Relaxed point defects in B2O3 (R-3c)

Each is one defect in a periodic cell, named by the atoms that it adds and removes. Nearby atoms may have rearranged, and its site needn't be the most stable one. Unless it was free, the lattice is the bulk crystal's, which may come from another functional.

One interstitial O atom (B24O37), relaxed in r2SCAN with the lattice free:
61
Lattice="-4.386 7.5431 0.1565 4.3773 7.5378 0.0882 -17.4405 9.8748 -11.3762" pbc="T T T"
O -15.757 10.328 -9.954
O -17.957 14.093 -9.979
B -16.603 13.884 -9.914
B -18.46 15.37 -9.865
B -16.611 11.394 -9.806
O -16.06 12.637 -9.837
O -15.742 14.948 -9.835
B -11.861 16.579 -9.827
O -15.432 23.044 -9.771
B -16.238 16.212 -9.66
O -17.599 16.428 -9.674
O -13.219 16.367 -9.72
B -14.075 17.429 -9.574
O -13.582 18.716 -9.564
O -15.425 17.288 -9.452
O -12.549 12.104 -8.619
O -13.318 13.141 -7.925
B -11.997 11.472 -7.482
B -14.517 12.674 -7.413
O -10.482 18.902 -7.158
O -15.279 13.716 -6.976
B -9.659 17.812 -6.976
O -12.685 10.443 -6.91
O -10.831 11.859 -6.919
O -8.693 12.775 -6.916
B -10.053 12.974 -6.912
B -7.85 13.856 -6.869
O -10.569 14.246 -6.855
O -10.257 16.585 -6.879
O -8.361 15.127 -6.767
B -9.721 15.333 -6.803
O -7.705 7.941 -4.287
O -7.396 5.627 -4.215
B -8.255 6.7 -4.227
B -8.261 9.176 -4.233
O -7.401 10.252 -4.242
B -7.897 11.528 -4.171
O -7.091 12.623 -4.164
O -9.616 9.387 -4.141
B -10.125 10.665 -4.083
O -2.708 10.796 -4.066
O -9.257 11.737 -4.079
O -4.88 11.681 -4.102
B -3.515 11.886 -4.087
B -5.735 12.758 -4.108
O -5.234 14.034 -4.103
O -1.554 2.453 -1.334
O -3.407 3.869 -1.286
B -4.77 6.551 -1.262
O -3.414 6.763 -1.332
B -2.909 8.044 -1.307
O -1.558 8.174 -1.303
O -5.628 7.624 -1.186
B -5.134 8.906 -1.215
O -3.772 9.114 -1.243
O 0.611 9.055 -1.249
B -0.751 9.262 -1.226
B 1.473 10.126 -1.215
O -1.247 10.541 -1.171
B -0.387 11.615 -1.156
O -0.943 12.852 -1.143
